Relaxed crystal structures

Zr2S (P63/mmc), relaxed in r2SCAN+rVV10:
{"group": "P6_3/mmc", "cell": {"a": 3.434, "c": 11.907}, "sites": [["Zr", "4f", "1/3", "2/3", 0.1029], ["S", "2b", 0, 0, 0.25]]}

Zr2S (P4/nmm), relaxed in r2SCAN+rVV10:
{"group": "P4/nmm", "origin": 2, "cell": {"a": 3.629, "c": 8.977}, "sites": [["Zr", "2c", 0.25, 0.25, 0.0815], ["Zr", "2c", 0.25, 0.25, 0.6947], ["S", "2c", 0.25, 0.25, 0.3792]]}

Zr2Te (P4/nmm), relaxed in PBEsol:
{"group": "P4/nmm", "origin": 2, "cell": {"a": 3.815, "c": 9.647}, "sites": [["Zr", "2c", 0.25, 0.25, 0.0629], ["Zr", "2c", 0.25, 0.25, 0.7403], ["Te", "2c", 0.25, 0.25, 0.3789]]}

Zr2Te (P4/nmm), relaxed in r2SCAN+rVV10:
{"group": "P4/nmm", "origin": 2, "cell": {"a": 3.855, "c": 9.89}, "sites": [["Zr", "2c", 0.25, 0.25, 0.0615], ["Zr", "2c", 0.25, 0.25, 0.7454], ["Te", "2c", 0.25, 0.25, 0.3714]]}

Zr2S (Pnma), relaxed in r2SCAN+rVV10:
{"group": "Pnma", "cell": {"a": 18.747, "b": 3.565, "c": 9.937}, "sites": [["Zr", "4c", 0.9861, 0.25, 0.1202], ["Zr", "4c", 0.0312, 0.25, 0.6181], ["Zr", "4c", 0.8884, 0.25, 0.8414], ["Zr", "4c", 0.1531, 0.25, 0.9075], ["Zr", "4c", 0.2349, 0.25, 0.2396], ["Zr", "4c", 0.843, 0.25, 0.5359], ["S", "4c", 0.8734, 0.25, 0.2833], ["S", "4c", 0.0745, 0.25, 0.3424], ["S", "4c", 0.7594, 0.25, 0.975]]}

Zr2As (I4/mmm), relaxed in r2SCAN+rVV10:
{"group": "I4/mmm", "cell": {"a": 3.93, "c": 15.189}, "sites": [["Zr", "4c", 0, 0.5, 0], ["Zr", "4e", 0, 0, 0.3206], ["As", "4e", 0, 0, 0.1379]]}

Zr2As (P4/nmm), relaxed in r2SCAN+rVV10:
{"group": "P4/nmm", "origin": 2, "cell": {"a": 3.811, "c": 8.845}, "sites": [["Zr", "2c", 0.25, 0.25, 0.0665], ["Zr", "2c", 0.25, 0.25, 0.686], ["As", "2c", 0.25, 0.25, 0.3717]]}

Zr2As (Pnnm), no spin, relaxed in r2SCAN+rVV10:
{"group": "Pnnm", "cell": {"a": 12.625, "b": 15.52, "c": 3.733}, "sites": [["Zr", "4g", 0.0265, 0.1064, 0], ["Zr", "4g", 0.0865, 0.5751, 0], ["Zr", "4g", 0.3135, 0.7079, 0], ["Zr", "4g", 0.3446, 0.4776, 0], ["Zr", "4g", 0.3848, 0.9176, 0], ["Zr", "4g", 0.4008, 0.2439, 0], ["As", "4g", 0.0573, 0.2892, 0], ["As", "4g", 0.1878, 0.85, 0], ["As", "4g", 0.2556, 0.0888, 0]]}

Zr2N (I41/amd), relaxed in r2SCAN+rVV10:
{"group": "I4_1/amd", "origin": 1, "cell": {"a": 4.513, "c": 9.604}, "sites": [["Zr", "8e", 0, 0, 0.233], ["N", "4a", 0, 0, 0]]}

Zr2As (P4/nmm), relaxed in r2SCAN+rVV10:
{"group": "P4/nmm", "origin": 2, "cell": {"a": 3.909, "c": 7.719}, "sites": [["Zr", "2a", 0.75, 0.25, 0], ["Zr", "2c", 0.25, 0.25, 0.3667], ["As", "2c", 0.25, 0.25, 0.7292]]}

ThZr2 (P6/mmm), relaxed in r2SCAN+rVV10:
{"group": "P6/mmm", "cell": {"a": 5.243, "c": 3.352}, "sites": [["Th", "1a", 0, 0, 0], ["Zr", "2d", "1/3", "2/3", 0.5]]}
